Relaxed structures from a DFT study of W at the coincidence interface of Ru(0001) with Ta-terminated WC-type TaN(0001)

They can include metastable forms and reference structures, such as a clean host or a free molecule. Learned potentials proposed many of the starting structures, and made any amorphous part.

A periodic cell (N39Ru95Ta52W), relaxed in r2SCAN with the first 42 atoms held:
187
Lattice="10.8172 0 0 -5.4086 9.368 0 -5.4086 3.1227 23.8692" pbc="T T T"
Ru -0.046 1.542 0.071
Ru 8.016 1.461 0.108
Ru 2.66 1.69 0.108
Ru -1.348 3.868 0.1
Ru 1.404 4 0.096
Ru -2.651 6.147 0.096
Ru -0.004 6.244 0.089
Ru 5.537 6.213 0.108
Ru 2.725 6.268 0.1
Ru -4.056 8.632 0.071
Ru -1.39 8.596 0.1
Ru 1.235 8.585 0.096
Ru 4.089 8.559 0.071
Ru 5.303 1.584 0.248
Ru 6.787 3.802 0.248
Ru 4.124 3.978 0.248
N 0.848 2.87 20.222
N -6.237 6.509 20.219
N -3.352 7.193 20.222
N 2.492 8.669 20.222
N -5.413 9.367 20.196
N -2.526 10.082 20.219
N -7.475 11.509 20.219
N 3.747 3.616 20.254
N -4.156 4.309 20.254
N -1.231 5.017 20.259
N 1.672 5.795 20.259
N -0.453 7.92 20.259
N 0.396 10.807 20.254
Ta 5.404 3.121 21.706
Ta -2.441 3.787 21.707
Ta 0.52 4.522 21.709
Ta 3.342 5.363 21.707
Ta -4.619 5.99 21.709
Ta -1.757 6.651 21.709
Ta 1.225 7.559 21.709
Ta -6.657 8.221 21.673
Ta -3.798 8.862 21.673
Ta -0.914 9.583 21.707
Ta -8.734 10.367 21.709
Ta -5.783 11.017 21.673
Ta -2.886 11.743 21.709
Ru -0.01 4.679 2.223
Ru -1.364 7.03 2.222
Ru 1.351 7.029 2.219
Ru 4.093 7.023 2.25
Ru -5.416 9.368 2.237
Ru -1.386 2.309 2.251
Ru 6.746 2.3 2.32
Ru 1.313 2.351 2.262
Ru 4.013 2.37 2.321
Ru -2.698 4.665 2.273
Ru 2.709 4.706 2.268
Ru 5.442 4.704 2.32
Ru -4.043 7.05 2.26
Ru 2.704 9.337 2.26
Ru -2.731 9.41 2.251
Ru -0.031 9.367 2.27
Ru -0.014 6.25 4.338
Ru 8.099 1.543 4.374
Ru -0.016 1.562 4.365
Ru 2.675 1.573 4.384
Ru 5.387 1.56 4.408
Ru -1.362 3.895 4.377
Ru 1.335 3.907 4.352
Ru 4.049 3.917 4.409
Ru 6.757 3.891 4.402
Ru -2.704 6.254 4.357
Ru 2.704 6.253 4.364
Ru 5.413 6.261 4.382
Ru -4.063 8.6 4.372
Ru -1.371 8.594 4.362
Ru 1.341 8.581 4.361
Ru 4.053 8.581 4.369
Ru -1.379 2.331 6.535
Ru 4.036 2.344 6.547
Ru 6.754 2.344 6.545
Ru 1.318 2.35 6.543
Ru -2.728 4.705 6.524
Ru -0.024 4.686 6.506
Ru 2.681 4.677 6.525
Ru 5.394 4.695 6.545
Ru -4.062 7.046 6.537
Ru -1.366 7.049 6.503
Ru 1.351 7.019 6.501
Ru 4.057 7.025 6.535
Ru -5.421 9.373 6.534
Ru -2.721 9.389 6.536
Ru -0.001 9.372 6.526
Ru 2.702 9.359 6.538
Ru 1.296 3.896 8.632
Ru 2.717 6.216 8.619
Ru -2.704 6.308 8.632
Ru -0.022 6.263 8.582
Ru -1.355 8.637 8.619
Ru 1.37 8.561 8.619
Ru 8.074 1.519 8.669
Ru -0.032 1.553 8.666
Ru 2.656 1.592 8.672
Ru 5.404 1.571 8.664
W -1.406 3.885 8.656
Ru 4.029 3.902 8.664
Ru 6.722 3.907 8.666
Ru 5.428 6.261 8.667
Ru -4.066 8.623 8.658
Ru 4.065 8.574 8.657
Ru -0.176 4.75 10.728
Ru 1.363 6.908 10.667
Ru -1.271 7.133 10.69
Ru -1.454 2.321 10.829
Ru 1.216 2.406 10.837
Ru 4.078 2.364 10.817
Ru 6.713 2.39 10.834
Ru 2.641 4.609 10.776
Ru 5.359 4.649 10.816
Ru -2.827 4.791 10.789
Ru 4.078 6.96 10.812
Ru -3.976 7.108 10.82
Ru 2.698 9.24 10.82
Ru -5.427 9.373 10.845
Ru 0.081 9.378 10.76
Ru -2.682 9.451 10.813
Ta 2.536 2.359 13.072
Ta 5.421 3.12 13.095
Ta -2.398 3.781 13.068
Ta 0.545 4.512 13.093
Ta 3.346 5.36 13.074
Ta -4.61 5.992 13.071
Ta -1.737 6.631 13.085
Ta 1.224 7.555 13.078
Ta -6.653 8.22 13.092
Ta -3.791 8.855 13.093
Ta -0.906 9.569 13.071
Ta 2.099 10.362 13.075
Ta -5.766 11.014 13.101
N 3.756 3.61 14.532
N -4.145 4.306 14.53
N -1.21 5.014 14.537
N 1.678 5.794 14.533
N -0.444 7.91 14.53
N 0.405 10.804 14.532
N -2.054 2.141 14.564
N 0.859 2.865 14.565
N 4.583 6.508 14.56
N -3.346 7.186 14.558
N 2.5 8.67 14.559
N -5.405 9.363 14.58
N -2.518 10.07 14.561
Ta 2.504 2.402 15.957
Ta 5.412 3.119 15.954
Ta -2.487 3.83 15.953
Ta 0.429 4.563 15.957
Ta 3.336 5.291 15.954
Ta -4.571 5.994 15.955
Ta -1.662 6.71 15.953
Ta 1.243 7.448 15.952
Ta -6.657 8.167 15.962
Ta -3.744 8.877 15.962
Ta -0.841 9.601 15.953
Ta 2.076 10.325 15.956
Ta -5.817 11.045 15.965
N 0.841 2.886 17.393
N 3.748 3.607 17.393
N -4.155 4.314 17.392
N -1.241 5.036 17.394
N 1.666 5.77 17.394
N -6.238 6.481 17.39
N -3.325 7.191 17.391
N -0.422 7.92 17.393
N 2.486 8.647 17.392
N -5.408 9.364 17.39
N -2.495 10.086 17.391
N 0.409 10.805 17.393
N -7.491 11.526 17.391
Ta 5.407 3.12 18.833
Ta -2.491 3.834 18.829
Ta 0.423 4.566 18.835
Ta 3.329 5.292 18.829
Ta -4.574 5.996 18.826
Ta -1.666 6.713 18.834
Ta 1.238 7.449 18.833
Ta -6.662 8.168 18.815
Ta -3.747 8.88 18.815
Ta -0.843 9.603 18.829
Ta -8.746 10.326 18.826
Ta -5.822 11.048 18.816
Ta -2.91 11.774 18.827

A periodic cell (N39Ru95Ta52W), relaxed in r2SCAN with the first 42 atoms held:
187
Lattice="10.8172 0 0 -5.4086 9.368 0 -5.4086 3.1227 23.8692" pbc="T T T"
Ru -0.046 1.542 0.071
Ru 8.016 1.461 0.108
Ru 2.66 1.69 0.108
Ru -1.348 3.868 0.1
Ru 1.404 4 0.096
Ru -2.651 6.147 0.096
Ru -0.004 6.244 0.089
Ru 5.537 6.213 0.108
Ru 2.725 6.268 0.1
Ru -4.056 8.632 0.071
Ru -1.39 8.596 0.1
Ru 1.235 8.585 0.096
Ru 4.089 8.559 0.071
Ru 5.303 1.584 0.248
Ru 6.787 3.802 0.248
Ru 4.124 3.978 0.248
N 0.848 2.87 20.222
N -6.237 6.509 20.219
N -3.352 7.193 20.222
N 2.492 8.669 20.222
N -5.413 9.367 20.196
N -2.526 10.082 20.219
N -7.475 11.509 20.219
N 3.747 3.616 20.254
N -4.156 4.309 20.254
N -1.231 5.017 20.259
N 1.672 5.795 20.259
N -0.453 7.92 20.259
N 0.396 10.807 20.254
Ta 5.404 3.121 21.706
Ta -2.441 3.787 21.707
Ta 0.52 4.522 21.709
Ta 3.342 5.363 21.707
Ta -4.619 5.99 21.709
Ta -1.757 6.651 21.709
Ta 1.225 7.559 21.709
Ta -6.657 8.221 21.673
Ta -3.798 8.862 21.673
Ta -0.914 9.583 21.707
Ta -8.734 10.367 21.709
Ta -5.783 11.017 21.673
Ta -2.886 11.743 21.709
Ru -1.382 2.303 2.248
Ru -0.005 4.679 2.223
Ru -1.358 7.028 2.223
Ru 1.353 7.025 2.223
Ru 4.099 7.022 2.248
Ru -5.413 9.366 2.239
Ru -2.728 9.408 2.248
Ru 1.318 2.348 2.26
Ru 6.751 2.297 2.321
Ru 4.018 2.368 2.321
Ru -2.696 4.663 2.27
Ru 2.712 4.703 2.269
Ru 5.447 4.7 2.322
Ru -4.039 7.047 2.26
Ru 2.709 9.337 2.261
Ru -0.027 9.366 2.269
Ru 8.111 1.539 4.382
Ru -0.013 1.556 4.371
Ru 2.682 1.569 4.381
Ru 5.395 1.556 4.409
Ru -1.361 3.892 4.355
Ru 1.349 3.908 4.355
Ru 4.057 3.913 4.409
Ru 6.766 3.892 4.41
Ru -2.701 6.24 4.355
Ru -0.003 6.243 4.355
Ru 2.712 6.244 4.355
Ru 5.422 6.256 4.382
Ru -4.057 8.598 4.371
Ru -1.361 8.594 4.354
Ru 1.343 8.581 4.354
Ru 4.062 8.578 4.372
Ru -1.369 2.33 6.532
Ru 1.334 2.339 6.539
Ru 4.047 2.337 6.548
Ru 6.765 2.335 6.548
Ru -2.708 4.695 6.526
Ru -0.017 4.666 6.497
Ru 2.693 4.675 6.527
Ru 5.408 4.691 6.547
Ru -4.051 7.039 6.538
Ru -1.36 7.045 6.497
Ru 1.372 7.02 6.497
Ru 4.07 7.017 6.533
Ru -5.411 9.367 6.537
Ru -2.708 9.383 6.533
Ru 0.009 9.364 6.526
Ru 2.71 9.353 6.538
Ru -1.406 3.881 8.627
Ru 1.318 3.885 8.625
W -0.001 6.243 8.598
Ru 2.746 6.209 8.628
Ru -2.704 6.279 8.625
Ru -1.345 8.64 8.628
Ru 1.38 8.566 8.625
Ru 8.106 1.522 8.666
Ru -0.033 1.553 8.661
Ru 2.674 1.581 8.667
Ru 5.417 1.558 8.666
Ru 4.048 3.893 8.665
Ru 6.755 3.912 8.665
Ru 5.443 6.257 8.666
Ru -4.048 8.615 8.66
Ru 4.076 8.563 8.66
Ru -0.138 4.721 10.697
Ru 1.387 6.887 10.697
Ru -1.252 7.121 10.696
Ru -1.441 2.329 10.818
Ru 4.097 2.349 10.817
Ru 1.241 2.388 10.823
Ru 6.731 2.373 10.817
Ru 2.661 4.597 10.777
Ru 5.392 4.642 10.817
Ru -2.758 4.761 10.777
Ru 4.11 6.954 10.819
Ru -3.962 7.094 10.822
Ru 2.716 9.248 10.825
Ru -5.41 9.366 10.838
Ru -2.673 9.447 10.82
Ru 0.094 9.371 10.779
Ta 2.522 2.367 13.074
Ta 5.406 3.122 13.094
Ta -2.433 3.789 13.077
Ta 0.537 4.534 13.085
Ta 3.336 5.367 13.077
Ta -4.625 5.995 13.074
Ta -1.756 6.631 13.085
Ta 1.205 7.567 13.085
Ta -6.663 8.224 13.091
Ta -3.799 8.855 13.091
Ta -0.915 9.577 13.078
Ta 2.091 10.37 13.074
Ta -5.777 11.02 13.091
N 3.748 3.615 14.532
N -4.157 4.309 14.532
N -1.225 5.021 14.534
N 1.666 5.798 14.535
N -0.454 7.914 14.535
N 0.396 10.807 14.533
N -2.061 2.144 14.563
N 0.852 2.868 14.56
N 4.575 6.513 14.563
N -3.356 7.19 14.56
N 2.49 8.673 14.561
N -5.413 9.367 14.579
N -2.527 10.075 14.563
Ta 2.496 2.405 15.956
Ta 5.404 3.121 15.955
Ta -2.493 3.833 15.955
Ta 0.421 4.566 15.955
Ta 3.328 5.295 15.955
Ta -4.579 5.998 15.956
Ta -1.67 6.714 15.955
Ta 1.236 7.451 15.955
Ta -6.665 8.171 15.962
Ta -3.752 8.88 15.962
Ta -0.849 9.604 15.955
Ta 2.07 10.328 15.956
Ta -5.823 11.048 15.962
N 0.836 2.889 17.392
N 3.743 3.609 17.393
N -4.16 4.316 17.393
N -1.246 5.038 17.394
N 1.661 5.772 17.394
N -6.243 6.484 17.391
N -3.33 7.194 17.392
N -0.428 7.922 17.395
N 2.481 8.649 17.392
N -5.413 9.367 17.389
N -2.501 10.089 17.391
N 0.404 10.807 17.393
N -7.495 11.528 17.391
Ta 5.405 3.121 18.833
Ta -2.493 3.835 18.829
Ta 0.421 4.567 18.834
Ta 3.327 5.293 18.829
Ta -4.577 5.997 18.826
Ta -1.669 6.714 18.834
Ta 1.235 7.45 18.834
Ta -6.664 8.169 18.815
Ta -3.75 8.882 18.815
Ta -0.846 9.604 18.829
Ta -8.748 10.327 18.826
Ta -5.824 11.049 18.815
Ta -2.913 11.775 18.826

A periodic cell (N39Ru95Ta52W), relaxed in r2SCAN with the first 42 atoms held:
187
Lattice="10.8172 0 0 -5.4086 9.368 0 -5.4086 3.1227 23.8692" pbc="T T T"
Ru -0.046 1.542 0.071
Ru 8.016 1.461 0.108
Ru 2.66 1.69 0.108
Ru -1.348 3.868 0.1
Ru 1.404 4 0.096
Ru -2.651 6.147 0.096
Ru -0.004 6.244 0.089
Ru 5.537 6.213 0.108
Ru 2.725 6.268 0.1
Ru -4.056 8.632 0.071
Ru -1.39 8.596 0.1
Ru 1.235 8.585 0.096
Ru 4.089 8.559 0.071
Ru 5.303 1.584 0.248
Ru 6.787 3.802 0.248
Ru 4.124 3.978 0.248
N 0.848 2.87 20.222
N -6.237 6.509 20.219
N -3.352 7.193 20.222
N 2.492 8.669 20.222
N -5.413 9.367 20.196
N -2.526 10.082 20.219
N -7.475 11.509 20.219
N 3.747 3.616 20.254
N -4.156 4.309 20.254
N -1.231 5.017 20.259
N 1.672 5.795 20.259
N -0.453 7.92 20.259
N 0.396 10.807 20.254
Ta 5.404 3.121 21.706
Ta -2.441 3.787 21.707
Ta 0.52 4.522 21.709
Ta 3.342 5.363 21.707
Ta -4.619 5.99 21.709
Ta -1.757 6.651 21.709
Ta 1.225 7.559 21.709
Ta -6.657 8.221 21.673
Ta -3.798 8.862 21.673
Ta -0.914 9.583 21.707
Ta -8.734 10.367 21.709
Ta -5.783 11.017 21.673
Ta -2.886 11.743 21.709
Ru -1.387 2.306 2.248
Ru -0.01 4.678 2.219
Ru -1.365 7.03 2.219
Ru 1.349 7.027 2.22
Ru -5.418 9.368 2.237
Ru -2.731 9.409 2.249
Ru 1.313 2.35 2.26
Ru 6.745 2.298 2.32
Ru 4.012 2.368 2.319
Ru -2.7 4.664 2.268
Ru 2.706 4.703 2.27
Ru 5.441 4.701 2.321
Ru -4.044 7.048 2.261
Ru 4.091 7.022 2.251
Ru 2.703 9.338 2.263
Ru -0.033 9.366 2.268
Ru -0.015 6.244 4.34
Ru 8.102 1.542 4.378
Ru -0.022 1.562 4.366
Ru 2.674 1.57 4.38
Ru 5.384 1.558 4.406
Ru -1.365 3.893 4.361
Ru 1.332 3.907 4.358
Ru 4.046 3.914 4.404
Ru 6.757 3.893 4.405
Ru -2.709 6.246 4.358
Ru 2.7 6.25 4.365
Ru 5.411 6.257 4.38
Ru -4.065 8.598 4.366
Ru -1.373 8.592 4.362
Ru 1.338 8.577 4.354
Ru 4.051 8.579 4.37
Ru -1.381 2.333 6.528
Ru 1.32 2.343 6.537
Ru 4.035 2.341 6.548
Ru 6.749 2.338 6.543
Ru -2.724 4.694 6.521
Ru -0.035 4.673 6.501
Ru 2.685 4.669 6.517
Ru 5.387 4.684 6.535
Ru -4.064 7.049 6.525
Ru -1.371 7.047 6.497
Ru 1.345 7.023 6.493
Ru 4.052 7.022 6.534
Ru -5.415 9.372 6.52
Ru -2.723 9.386 6.536
Ru -0.005 9.368 6.524
Ru 2.691 9.355 6.529
Ru -1.416 3.89 8.624
Ru 1.291 3.894 8.621
Ru -0.028 6.242 8.557
Ru 2.698 6.207 8.623
Ru -2.72 6.288 8.615
Ru -1.357 8.633 8.619
Ru 1.363 8.558 8.619
Ru 8.088 1.525 8.659
Ru -0.045 1.553 8.653
Ru 2.66 1.588 8.668
Ru 5.401 1.561 8.668
Ru 4.03 3.902 8.67
Ru 6.736 3.91 8.657
Ru 5.432 6.253 8.65
Ru -4.071 8.621 8.659
Ru 4.067 8.589 8.65
Ru -0.144 4.733 10.682
Ru 1.316 6.897 10.668
W 4.055 6.956 10.719
Ru -1.296 7.107 10.66
Ru -1.457 2.329 10.814
Ru 1.221 2.393 10.822
Ru 4.079 2.361 10.815
Ru 6.711 2.37 10.829
Ru 2.632 4.591 10.796
Ru 5.389 4.641 10.827
Ru -2.788 4.764 10.763
Ru -3.982 7.103 10.829
Ru 2.692 9.243 10.819
Ru -5.406 9.382 10.846
Ru -2.689 9.447 10.813
Ru 0.079 9.358 10.765
Ta 2.527 2.358 13.073
Ta 5.412 3.116 13.101
Ta -2.42 3.791 13.068
Ta 0.534 4.527 13.081
Ta 3.363 5.355 13.094
Ta -4.616 5.987 13.079
Ta -1.733 6.637 13.076
Ta 1.251 7.566 13.074
Ta -6.637 8.216 13.132
Ta -3.786 8.857 13.099
Ta -0.901 9.573 13.073
Ta 2.106 10.368 13.077
Ta -5.768 11.021 13.092
N 3.756 3.609 14.539
N -4.146 4.305 14.534
N -1.211 5.016 14.529
N 1.681 5.796 14.532
N -0.435 7.911 14.522
N 0.407 10.804 14.535
N -2.052 2.144 14.562
N 0.861 2.867 14.56
N 4.587 6.509 14.578
N -3.341 7.185 14.558
N 2.506 8.674 14.566
N -5.396 9.37 14.586
N -2.516 10.071 14.563
Ta 2.505 2.403 15.957
Ta 5.413 3.118 15.959
Ta -2.484 3.831 15.953
Ta 0.431 4.565 15.953
Ta 3.337 5.291 15.962
Ta -4.567 5.994 15.961
Ta -1.659 6.712 15.95
Ta 1.246 7.449 15.953
Ta -6.654 8.169 15.973
Ta -3.74 8.878 15.966
Ta -0.838 9.601 15.953
Ta 2.079 10.327 15.958
Ta -5.814 11.048 15.964
N 0.842 2.889 17.392
N 3.749 3.606 17.396
N -4.153 4.314 17.395
N -1.239 5.037 17.393
N 1.666 5.771 17.395
N -6.236 6.482 17.397
N -3.321 7.192 17.392
N -0.421 7.92 17.392
N 2.487 8.648 17.394
N -5.405 9.367 17.392
N -2.493 10.087 17.392
N 0.41 10.805 17.395
N -7.489 11.527 17.392
Ta 5.408 3.12 18.834
Ta -2.489 3.834 18.829
Ta 0.424 4.567 18.834
Ta 3.33 5.292 18.831
Ta -4.573 5.996 18.828
Ta -1.665 6.713 18.833
Ta 1.239 7.449 18.834
Ta -6.661 8.169 18.818
Ta -3.746 8.881 18.817
Ta -0.842 9.603 18.829
Ta -8.745 10.327 18.827
Ta -5.821 11.049 18.816
Ta -2.91 11.774 18.827

A slab (N39Ru95Ta52W), relaxed in r2SCAN with the first 42 atoms held:
187
Lattice="10.8172 0 0 -5.4086 9.368 0 0 0 34.49" pbc="T T F"
N 2.883 0.714 13.628
N 8.751 2.142 13.628
N 0.848 2.871 13.631
N 4.58 6.51 13.628
N -3.352 7.194 13.631
N 2.492 8.67 13.631
N 5.404 9.367 13.605
N 5.805 1.44 13.663
N 3.747 3.616 13.663
N 6.661 4.31 13.663
N -1.231 5.018 13.668
N 1.672 5.795 13.668
N -0.453 7.921 13.668
Ta 4.495 0.215 15.116
Ta 7.492 1 15.118
Ta -0.374 1.65 15.082
Ta 2.523 2.375 15.118
Ta 5.404 3.122 15.115
Ta 8.376 3.787 15.116
Ta 0.52 4.523 15.118
Ta 3.342 5.363 15.116
Ta 6.198 5.991 15.118
Ta -1.757 6.651 15.118
Ta 1.225 7.56 15.118
Ta 4.16 8.221 15.082
Ta -3.798 8.863 15.082
Ru 4.09 2.314 17.349
Ru 6.762 2.387 17.349
Ru 5.362 4.665 17.349
Ru 2.726 0.024 17.378
Ru 1.235 2.34 17.374
Ru 9.427 2.351 17.378
Ru 2.607 4.584 17.386
Ru -2.748 4.813 17.386
Ru 4.06 6.991 17.378
Ru -4.005 7.124 17.374
Ru 0.128 9.337 17.386
Ru 2.757 9.27 17.374
Ru 5.404 9.367 17.368
Ru -0.106 4.707 17.526
Ru 1.378 6.925 17.526
Ru -1.285 7.102 17.526
Ta 4.573 0.239 6.505
Ta 7.483 0.96 6.504
Ta -0.42 1.682 6.5
Ta 2.493 2.402 6.504
Ta 5.405 3.122 6.507
Ta 8.317 3.843 6.505
Ta 0.412 4.564 6.506
Ta 3.324 5.283 6.505
Ta 6.237 6.003 6.504
Ta -1.667 6.724 6.506
Ta 1.243 7.445 6.506
Ta 4.156 8.165 6.5
Ta -3.748 8.886 6.5
N 10.813 -0.001 7.963
N 2.909 0.721 7.968
N 5.819 1.441 7.972
N 8.732 2.162 7.968
N 0.829 2.884 7.968
N 3.741 3.603 7.972
N 6.653 4.322 7.972
N -1.252 5.043 7.972
N 1.66 5.765 7.972
N 4.573 6.484 7.968
N -3.332 7.204 7.968
N -0.421 7.926 7.972
N 2.49 8.647 7.968
Ta 4.571 0.24 9.365
Ta 7.483 0.96 9.362
Ta -0.419 1.681 9.356
Ta 2.493 2.403 9.362
Ta 5.404 3.122 9.367
Ta 8.318 3.841 9.365
Ta 0.413 4.564 9.366
Ta 3.325 5.285 9.365
Ta 6.238 6.003 9.362
Ta -1.668 6.723 9.366
Ta 1.242 7.446 9.366
Ta 4.155 8.167 9.356
Ta -3.748 8.886 9.356
N 10.813 -0.001 10.786
N 2.908 0.721 10.797
N 5.816 1.44 10.806
N 8.732 2.16 10.797
N 0.832 2.886 10.798
N 3.742 3.606 10.806
N 6.655 4.32 10.806
N -1.249 5.042 10.807
N 1.66 5.768 10.807
N 4.574 6.484 10.797
N -3.33 7.2 10.798
N -0.424 7.924 10.807
N 2.486 8.648 10.798
Ta 4.564 0.237 12.241
Ta 7.479 0.96 12.236
Ta -0.416 1.681 12.221
Ta 2.495 2.406 12.236
Ta 5.404 3.122 12.245
Ta 8.323 3.837 12.241
Ta 0.42 4.567 12.245
Ta 3.326 5.293 12.241
Ta 6.24 6 12.236
Ta -1.669 6.717 12.245
Ta 1.237 7.451 12.245
Ta 4.154 8.169 12.221
Ta -3.75 8.883 12.221
Ru 1.348 0.781 19.499
Ru 4.094 0.775 19.522
Ru 6.779 0.801 19.536
Ru 9.456 0.782 19.501
Ru 2.702 3.093 19.538
Ru 5.401 3.124 19.518
Ru 8.089 3.162 19.526
Ru 4.022 5.429 19.528
Ru 6.726 5.477 19.533
Ru -2.7 7.829 19.55
Ru 5.403 7.804 19.499
Ru -0.031 3.121 19.551
Ru 1.341 5.419 19.6
Ru -1.396 5.492 19.594
Ru 0.034 7.824 19.595
Ru 2.71 7.788 19.551
Ru 2.701 0.009 21.639
Ru 8.116 0.002 21.642
Ru 1.336 2.332 21.634
Ru 4.058 2.337 21.634
Ru 6.755 2.347 21.643
Ru 9.446 2.338 21.642
Ru 5.398 4.678 21.634
Ru 4.056 7.022 21.633
Ru 6.751 7.035 21.638
Ru 5.402 9.367 21.622
Ru 5.414 0.015 21.653
Ru -0.023 4.673 21.671
Ru 2.705 4.663 21.667
Ru 8.086 4.688 21.654
Ru -1.36 7.04 21.677
Ru 1.36 7.022 21.67
Ru 1.342 0.78 23.799
Ru 4.049 0.782 23.805
Ru 6.755 0.782 23.811
Ru 9.46 0.781 23.802
Ru -0.006 3.12 23.8
Ru 2.695 3.108 23.802
Ru 5.395 3.126 23.794
Ru 8.104 3.127 23.808
Ru -1.364 5.464 23.807
Ru 1.336 5.466 23.8
Ru 4.055 5.471 23.799
Ru 6.747 5.468 23.807
Ru -2.717 7.811 23.807
Ru -0.004 7.81 23.807
Ru 2.7 7.804 23.801
Ru 5.397 7.809 23.798
Ru 2.694 0.002 25.945
Ru 5.396 0.001 25.948
Ru 1.328 2.335 25.95
Ru 6.746 2.345 25.939
Ru 9.457 2.342 25.94
Ru 8.101 4.686 25.948
Ru -1.363 7.028 25.948
Ru 6.751 7.029 25.944
Ru 2.697 9.364 25.939
Ru 5.402 9.367 25.948
Ru 4.061 2.338 25.951
Ru -0.021 4.674 25.955
W 2.697 4.683 25.977
Ru 5.411 4.675 25.95
Ru 1.346 7.04 25.954
Ru 4.048 7.041 25.952
Ru 1.332 0.777 27.991
Ru 4.061 0.779 27.991
Ru 6.748 0.78 27.988
Ru 9.458 0.78 27.986
Ru -0.02 3.119 27.997
Ru 2.695 3.115 28.009
Ru 5.405 3.12 28
Ru 8.1 3.125 27.988
Ru -1.373 5.46 27.989
Ru 1.333 5.468 28.007
Ru 4.057 5.468 28.008
Ru 6.763 5.458 27.993
Ru -2.712 7.809 27.991
Ru -0.005 7.821 27.989
Ru 2.695 7.816 27.996
Ru 5.4 7.818 27.991
